Relaxed structures: P63/mmc Cd(10-10) on Pm-3m KTaO3(110)

4 cells of Cd(10-10) on 3 of KTaO3(110), with [0001] along [1-10]; the film is strained by +1.5% and +0.2% in the plane and −0.7% along its normal. The learned potential PET-MAD placed the film on the substrate, for up to three pairs of terminations. DFT then relaxed up to 6 Å on each side of the interface, with the rest of the substrate held and the rest of the film rigid, and the same atoms of each slab alone.

The interface (Cd40K21O63Ta21), relaxed in r2SCAN+rVV10:
145
Lattice="0 5.6315 0 -11.9461 0 0 0 0 46.08" pbc="T T F"
O -9.953 3.974 6.692
O -5.971 3.974 6.692
O -1.989 3.974 6.692
K -7.966 5.551 7.459
K -3.983 5.551 7.459
K -0.002 5.551 7.459
O -7.964 2.581 8.047
O -3.982 2.581 8.047
O 0 2.581 8.047
Ta -9.963 2.902 8.127
Ta -5.981 2.902 8.127
Ta -1.999 2.902 8.127
O -9.954 1.135 9.242
O -5.972 1.135 9.242
O -1.99 1.135 9.242
O -9.959 4.091 9.53
O -5.976 4.091 9.53
O -1.994 4.091 9.53
Ta -9.956 0.048 10.816
Ta -5.974 0.048 10.816
Ta -1.992 0.048 10.816
K -7.965 2.818 10.87
K -3.983 2.818 10.87
K -0.002 2.818 10.87
O -7.964 5.622 10.853
O -3.982 5.622 10.853
O 0 5.622 10.853
O -9.955 1.408 12.231
O -5.973 1.408 12.231
O -1.991 1.408 12.231
O -9.955 4.224 12.231
O -5.973 4.224 12.231
O -1.991 4.224 12.231
K -7.964 0 13.639
K -3.982 0 13.639
K 0 0 13.639
Ta -9.955 2.816 13.639
O -7.964 2.816 13.639
Ta -5.973 2.816 13.639
O -3.982 2.816 13.639
Ta -1.991 2.816 13.639
O 0 2.816 13.639
O -9.955 1.408 15.046
O -5.973 1.408 15.046
O -1.991 1.408 15.046
O -9.955 4.224 15.046
O -5.973 4.224 15.046
O -1.991 4.224 15.046
Ta -9.955 0 16.454
O -7.964 0 16.454
Ta -5.973 0 16.454
O -3.982 0 16.454
Ta -1.991 0 16.454
O 0 0 16.454
K -7.964 2.816 16.454
K -3.982 2.816 16.454
K 0 2.816 16.454
O -9.955 1.408 17.862
O -5.973 1.408 17.862
O -1.991 1.408 17.862
O -9.955 4.224 17.862
O -5.973 4.224 17.862
O -1.991 4.224 17.862
K -7.964 0 19.27
K -3.982 0 19.27
K 0 0 19.27
Ta -9.955 2.816 19.27
O -7.964 2.816 19.27
Ta -5.973 2.816 19.27
O -3.982 2.816 19.27
Ta -1.991 2.816 19.27
O 0 2.816 19.27
O -9.955 4.194 20.71
O -5.974 4.209 20.682
O -1.989 4.209 20.682
O -9.955 1.408 20.754
O -5.976 1.416 20.754
O -1.987 1.416 20.754
K -11.937 2.788 22.035
K -7.973 2.788 22.035
K -3.982 2.789 22.016
Ta -9.955 0.002 22.081
Ta -5.975 0.004 22.075
Ta -1.989 0.004 22.075
O -11.941 5.586 22.1
O -7.968 5.586 22.101
O -3.981 5.593 22.102
O -5.972 4.024 23.386
O -1.991 4.023 23.385
O -9.954 4.084 23.483
O -9.954 1.102 23.721
O -5.987 1.065 23.72
O -1.974 1.065 23.72
Ta -5.968 2.803 24.746
Ta -1.995 2.803 24.745
O -3.981 2.535 24.82
Ta -9.955 2.79 24.78
O -7.96 2.568 24.853
O -0.002 2.568 24.855
K -3.981 5.487 25.213
K -11.941 5.484 25.301
K -7.966 5.484 25.295
O -5.941 3.876 26.233
O -2.021 3.879 26.23
O -9.951 3.683 26.41
Cd -11.435 3.325 28.384
Cd -8.474 3.355 28.374
Cd -5.464 3.938 28.403
Cd -2.495 3.88 28.399
Cd -9.948 0.693 28.904
Cd -6.95 0.894 28.929
Cd -1.011 0.866 28.928
Cd -3.976 1.006 28.871
Cd -3.98 3.418 30.876
Cd -6.971 3.768 30.867
Cd -0.987 3.826 30.867
Cd -9.952 4.004 30.854
Cd -5.479 0.824 31.6
Cd -2.48 0.844 31.603
Cd -11.446 1.078 31.606
Cd -8.459 1.055 31.609
Cd -11.446 3.783 33.367
Cd -8.459 3.783 33.367
Cd -5.473 3.783 33.367
Cd -2.486 3.783 33.367
Cd -9.953 0.967 34.221
Cd -6.966 0.967 34.221
Cd -3.98 0.967 34.221
Cd -0.993 0.967 34.221
Cd -9.953 3.787 36.072
Cd -6.967 3.787 36.072
Cd -3.98 3.787 36.072
Cd -0.994 3.787 36.072
Cd -11.444 0.967 36.734
Cd -8.457 0.967 36.734
Cd -5.471 0.967 36.734
Cd -2.485 0.967 36.734
Cd -11.442 3.78 38.854
Cd -8.455 3.78 38.854
Cd -5.469 3.78 38.854
Cd -2.482 3.78 38.854
Cd -9.943 0.957 39.351
Cd -6.956 0.957 39.351
Cd -3.97 0.957 39.351
Cd -0.983 0.957 39.351

The strained slab of P63/mmc Cd(10-10) alone (Cd40), relaxed in r2SCAN+rVV10:
40
Lattice="0 5.6315 0 -11.9461 0 0 0 0 25.6" pbc="T T F"
Cd -11.453 4.698 7.38
Cd -8.465 4.711 7.399
Cd -5.479 4.718 7.399
Cd -2.492 4.703 7.381
Cd -9.964 1.728 7.688
Cd -6.974 1.734 7.677
Cd -3.983 1.737 7.687
Cd -1 1.742 7.699
Cd -6.97 3.891 9.85
Cd -9.96 3.924 9.851
Cd -3.981 3.931 9.852
Cd -0.997 3.986 9.859
Cd -8.461 1.05 10.465
Cd -11.447 1.091 10.466
Cd -5.477 1.055 10.463
Cd -2.491 1.091 10.465
Cd -11.448 3.774 12.325
Cd -8.461 3.774 12.325
Cd -5.475 3.774 12.325
Cd -2.488 3.774 12.325
Cd -9.955 0.959 13.18
Cd -6.968 0.959 13.18
Cd -3.982 0.959 13.18
Cd -0.995 0.959 13.18
Cd -9.955 3.778 15.03
Cd -6.969 3.778 15.03
Cd -3.982 3.778 15.03
Cd -0.996 3.778 15.03
Cd -11.446 0.958 15.693
Cd -8.46 0.958 15.693
Cd -5.473 0.958 15.693
Cd -2.486 0.958 15.693
Cd -11.444 3.771 17.812
Cd -8.457 3.771 17.812
Cd -5.471 3.771 17.812
Cd -2.484 3.771 17.812
Cd -9.945 0.948 18.309
Cd -6.958 0.948 18.309
Cd -3.972 0.948 18.309
Cd -0.985 0.948 18.309
